Relaxed structures from a DFT study of MoOBr2 adsorbed on Mo(321)

They can include metastable forms and reference structures, such as a clean host or a free molecule. Learned potentials proposed many of the starting structures, and made any amorphous part.

A slab (Br2Mo67O), relaxed in rev-vdW-DF2 with the first 30 atoms held:
70
Lattice="9.9571 0 0 -1.9914 11.1768 0 0 0 25" pbc="T T F"
Mo 0 0 6
Mo 7.966 1.863 6
Mo 5.974 3.726 6
Mo 3.983 5.588 6
Mo 1.991 7.451 6
Mo 0 9.314 6
Mo 2.987 0.532 6.841
Mo 0.996 2.395 6.841
Mo 8.961 4.258 6.841
Mo 6.97 6.121 6.841
Mo 4.978 7.983 6.841
Mo 2.987 9.846 6.841
Mo 5.974 1.065 7.683
Mo 3.983 2.927 7.683
Mo 1.991 4.79 7.683
Mo 0 6.653 7.683
Mo 7.966 8.516 7.683
Mo 5.974 10.379 7.683
Mo 8.961 1.597 8.525
Mo 6.97 3.46 8.525
Mo 4.978 5.322 8.525
Mo 2.987 7.185 8.525
Mo 0.996 9.048 8.525
Mo -0.996 10.911 8.525
Mo 3.983 0.266 9.366
Mo 1.991 2.129 9.366
Mo 0 3.992 9.366
Mo 7.966 5.854 9.366
Mo 5.974 7.717 9.366
Mo 3.983 9.58 9.366
Mo 6.99 0.804 10.214
Mo 4.99 2.653 10.216
Mo 3.007 4.517 10.219
Mo 1.01 6.381 10.192
Mo -0.977 8.247 10.216
Mo 6.986 10.113 10.204
Mo 0.036 1.314 11.069
Mo 7.995 3.185 11.089
Mo 6.018 5.03 11.092
Mo 4.028 6.889 11.066
Mo 2.031 8.751 11.062
Mo 0.044 10.618 11.053
Mo 3.013 1.842 11.916
Mo 0.998 3.721 11.864
Mo -0.95 5.57 11.889
Mo 7.026 7.433 11.891
Mo 5.02 9.315 11.896
Mo 3.017 11.138 11.906
Mo 0.012 7.964 12.742
Mo 7.99 0.518 12.763
Mo 5.99 2.312 12.762
Mo 4.01 4.168 12.801
Mo 2.016 6.112 12.76
Mo 7.99 9.854 12.757
Mo 0.965 1.06 13.464
Mo 8.927 2.993 13.493
Mo 5.004 6.787 13.522
Mo 2.969 8.512 13.548
Mo 0.976 10.395 13.479
Mo 6.894 4.762 13.575
Mo 7.969 7.18 14.192
Mo 5.971 9.06 14.241
Mo 3.955 10.854 14.244
Mo 3.977 1.507 14.3
Mo 1.943 3.412 14.29
Mo 0.031 5.313 14.315
O 4.953 5.022 14.565
Mo 3.042 5.788 14.997
Br 3.199 2.72 16.485
Br 1.053 6.532 16.451

A slab (Br2Mo67O), relaxed in rev-vdW-DF2 with the first 30 atoms held:
70
Lattice="9.9571 0 0 -1.9914 11.1768 0 0 0 25" pbc="T T F"
Mo 0 0 6
Mo 7.966 1.863 6
Mo 5.974 3.726 6
Mo 3.983 5.588 6
Mo 1.991 7.451 6
Mo 0 9.314 6
Mo 2.987 0.532 6.841
Mo 0.996 2.395 6.841
Mo 8.961 4.258 6.841
Mo 6.97 6.121 6.841
Mo 4.978 7.983 6.841
Mo 2.987 9.846 6.841
Mo 5.974 1.065 7.683
Mo 3.983 2.927 7.683
Mo 1.991 4.79 7.683
Mo 0 6.653 7.683
Mo 7.966 8.516 7.683
Mo 5.974 10.379 7.683
Mo 8.961 1.597 8.525
Mo 6.97 3.46 8.525
Mo 4.978 5.322 8.525
Mo 2.987 7.185 8.525
Mo 0.996 9.048 8.525
Mo -0.996 10.911 8.525
Mo 3.983 0.266 9.366
Mo 1.991 2.129 9.366
Mo 0 3.992 9.366
Mo 7.966 5.854 9.366
Mo 5.974 7.717 9.366
Mo 3.983 9.58 9.366
Mo 6.981 0.797 10.216
Mo 4.992 2.659 10.207
Mo 3.011 4.523 10.22
Mo 1.022 6.387 10.209
Mo -0.977 8.242 10.21
Mo 6.985 10.098 10.198
Mo 0.034 1.321 11.072
Mo 8.004 3.164 11.073
Mo 6.012 5.019 11.07
Mo 4.039 6.887 11.073
Mo 2.029 8.755 11.067
Mo 0.033 10.624 11.053
Mo 2.996 1.858 11.856
Mo 1.052 3.734 11.89
Mo -0.961 5.563 11.911
Mo 6.995 7.425 11.92
Mo 4.996 9.295 11.93
Mo 2.999 11.163 11.902
Mo 7.999 0.489 12.73
Mo 7.999 9.812 12.741
Mo 5.973 2.355 12.8
Mo 4.01 4.235 12.775
Mo 2.022 6.128 12.765
Mo 0.026 7.95 12.752
Mo 1.009 1.06 13.479
Mo 8.996 2.902 13.544
Mo 6.953 4.796 13.53
Mo 4.99 6.661 13.495
Mo 2.961 8.521 13.493
Mo 0.95 10.417 13.465
Mo 2.019 3.438 14.2
Mo -0.037 5.321 14.223
Mo 7.923 7.232 14.241
Mo 3.944 1.61 14.32
Mo 6.026 9.132 14.293
Mo 3.768 10.786 14.346
Mo 7.342 1.645 15.006
O 5.609 10.82 15.339
Br 8.116 3.97 16.038
Br 4.997 0.948 16.618

A slab (Br2Mo67O), relaxed in rev-vdW-DF2 with the first 30 atoms held:
70
Lattice="9.9571 0 0 -1.9914 11.1768 0 0 0 25" pbc="T T F"
Mo 0 0 6
Mo 7.966 1.863 6
Mo 5.974 3.726 6
Mo 3.983 5.588 6
Mo 1.991 7.451 6
Mo 0 9.314 6
Mo 2.987 0.532 6.841
Mo 0.996 2.395 6.841
Mo 8.961 4.258 6.841
Mo 6.97 6.121 6.841
Mo 4.978 7.983 6.841
Mo 2.987 9.846 6.841
Mo 5.974 1.065 7.683
Mo 3.983 2.927 7.683
Mo 1.991 4.79 7.683
Mo 0 6.653 7.683
Mo 7.966 8.516 7.683
Mo 5.974 10.379 7.683
Mo 8.961 1.597 8.525
Mo 6.97 3.46 8.525
Mo 4.978 5.322 8.525
Mo 2.987 7.185 8.525
Mo 0.996 9.048 8.525
Mo -0.996 10.911 8.525
Mo 3.983 0.266 9.366
Mo 1.991 2.129 9.366
Mo 0 3.992 9.366
Mo 7.966 5.854 9.366
Mo 5.974 7.717 9.366
Mo 3.983 9.58 9.366
Mo 6.996 0.779 10.196
Mo 4.978 2.658 10.2
Mo 3.002 4.514 10.22
Mo 1.025 6.391 10.223
Mo -0.972 8.252 10.203
Mo 6.982 10.107 10.21
Mo 0.034 1.318 11.072
Mo 8.007 3.179 11.072
Mo 6.013 5.024 11.059
Mo 4.029 6.876 11.097
Mo 2.044 8.749 11.068
Mo 0.033 10.622 11.065
Mo 3 1.862 11.899
Mo 1.017 3.726 11.873
Mo -0.931 5.59 11.881
Mo 7.009 7.431 11.912
Mo 5.006 9.297 11.911
Mo 2.995 11.129 11.888
Mo 5.989 2.299 12.671
Mo 7.983 0.497 12.764
Mo 2.029 6.092 12.77
Mo 0.035 7.985 12.766
Mo 7.987 9.832 12.753
Mo 3.989 4.229 12.851
Mo 0.947 1.096 13.48
Mo 8.909 2.944 13.528
Mo 6.993 4.825 13.518
Mo 2.99 8.536 13.508
Mo 0.962 10.397 13.483
Mo 4.981 6.727 13.566
Mo -0.039 5.307 14.21
Mo 7.999 7.213 14.235
Mo 5.965 9.016 14.245
Mo 3.911 1.528 14.257
Mo 1.867 3.416 14.322
Mo 4.046 10.884 14.319
O 5.181 4.88 14.576
Mo 5.897 2.971 15.039
Br 6.761 1.009 16.516
Br 3.36 2.916 16.459

A slab (Br2Mo67O), relaxed in rev-vdW-DF2 with the first 30 atoms held:
70
Lattice="9.9571 0 0 -1.9914 11.1768 0 0 0 25" pbc="T T F"
Mo 0 0 6
Mo 7.966 1.863 6
Mo 5.974 3.726 6
Mo 3.983 5.588 6
Mo 1.991 7.451 6
Mo 0 9.314 6
Mo 2.987 0.532 6.841
Mo 0.996 2.395 6.841
Mo 8.961 4.258 6.841
Mo 6.97 6.121 6.841
Mo 4.978 7.983 6.841
Mo 2.987 9.846 6.841
Mo 5.974 1.065 7.683
Mo 3.983 2.927 7.683
Mo 1.991 4.79 7.683
Mo 0 6.653 7.683
Mo 7.966 8.516 7.683
Mo 5.974 10.379 7.683
Mo 8.961 1.597 8.525
Mo 6.97 3.46 8.525
Mo 4.978 5.322 8.525
Mo 2.987 7.185 8.525
Mo 0.996 9.048 8.525
Mo -0.996 10.911 8.525
Mo 3.983 0.266 9.366
Mo 1.991 2.129 9.366
Mo 0 3.992 9.366
Mo 7.966 5.854 9.366
Mo 5.974 7.717 9.366
Mo 3.983 9.58 9.366
Mo 6.989 0.792 10.226
Mo 4.995 2.658 10.198
Mo 3.007 4.52 10.218
Mo 1.022 6.387 10.208
Mo -0.977 8.244 10.208
Mo 6.981 10.112 10.214
Mo 0.03 1.317 11.079
Mo 8.007 3.156 11.081
Mo 6.009 5.027 11.058
Mo 4.039 6.887 11.065
Mo 2.028 8.756 11.064
Mo 0.04 10.622 11.052
Mo 2.994 1.859 11.857
Mo 1.057 3.738 11.888
Mo -0.96 5.566 11.909
Mo 7.003 7.423 11.911
Mo 5.003 9.296 11.924
Mo 3.006 11.164 11.905
Mo 8.034 9.794 12.732
Mo 8.033 0.48 12.847
Mo 5.973 2.38 12.767
Mo 4.002 4.24 12.763
Mo 2.019 6.13 12.763
Mo 0.031 7.941 12.757
Mo 1.035 1.077 13.47
Mo 9.015 2.929 13.542
Mo 6.943 4.811 13.527
Mo 4.994 6.661 13.495
Mo 2.962 8.518 13.491
Mo 0.95 10.409 13.47
Mo 2.034 3.435 14.212
Mo -0.037 5.309 14.226
Mo 3.961 1.613 14.316
Mo 7.912 7.246 14.251
Mo 6.034 9.072 14.256
Mo 3.754 10.8 14.318
Mo 7.167 1.843 14.945
O 5.709 10.996 14.987
Br 8.019 4.089 16.058
Br 5.083 0.922 16.629

A slab (Br2Mo67O), relaxed in rev-vdW-DF2 with the first 30 atoms held:
70
Lattice="9.9571 0 0 -1.9914 11.1768 0 0 0 25" pbc="T T F"
Mo 0 0 6
Mo 7.966 1.863 6
Mo 5.974 3.726 6
Mo 3.983 5.588 6
Mo 1.991 7.451 6
Mo 0 9.314 6
Mo 2.987 0.532 6.841
Mo 0.996 2.395 6.841
Mo 8.961 4.258 6.841
Mo 6.97 6.121 6.841
Mo 4.978 7.983 6.841
Mo 2.987 9.846 6.841
Mo 5.974 1.065 7.683
Mo 3.983 2.927 7.683
Mo 1.991 4.79 7.683
Mo 0 6.653 7.683
Mo 7.966 8.516 7.683
Mo 5.974 10.379 7.683
Mo 8.961 1.597 8.525
Mo 6.97 3.46 8.525
Mo 4.978 5.322 8.525
Mo 2.987 7.185 8.525
Mo 0.996 9.048 8.525
Mo -0.996 10.911 8.525
Mo 3.983 0.266 9.366
Mo 1.991 2.129 9.366
Mo 0 3.992 9.366
Mo 7.966 5.854 9.366
Mo 5.974 7.717 9.366
Mo 3.983 9.58 9.366
Mo 6.99 0.785 10.199
Mo 4.991 2.653 10.193
Mo 3.003 4.523 10.223
Mo 1.025 6.391 10.223
Mo -0.97 8.245 10.217
Mo 6.991 10.102 10.214
Mo 0.038 1.308 11.052
Mo 8.005 3.183 11.063
Mo 6.017 5.027 11.061
Mo 4.025 6.899 11.073
Mo 2.048 8.754 11.078
Mo 0.047 10.616 11.072
Mo 2.989 1.855 11.865
Mo 1.003 3.723 11.865
Mo -0.953 5.585 11.912
Mo 7.008 7.424 11.919
Mo 5.001 9.299 11.928
Mo 3.013 11.155 11.904
Mo 8.004 0.514 12.742
Mo 5.987 2.365 12.697
Mo 3.972 4.242 12.737
Mo 2.01 6.102 12.782
Mo 0.029 7.996 12.785
Mo 7.993 9.822 12.762
Mo 0.968 1.102 13.46
Mo 8.96 2.934 13.496
Mo 6.987 4.736 13.55
Mo 4.961 6.663 13.497
Mo 2.99 8.539 13.504
Mo 1.001 10.381 13.495
Mo 3.878 1.587 14.21
Mo 0.022 5.303 14.221
Mo 7.954 7.187 14.228
Mo 5.945 9.08 14.239
Mo 1.949 3.459 14.311
Mo 4.138 11.019 14.399
Mo 5.962 2.751 15.225
O 6.565 1.087 15.848
Br 6.028 5.37 15.944
Br 3.431 2.793 16.512
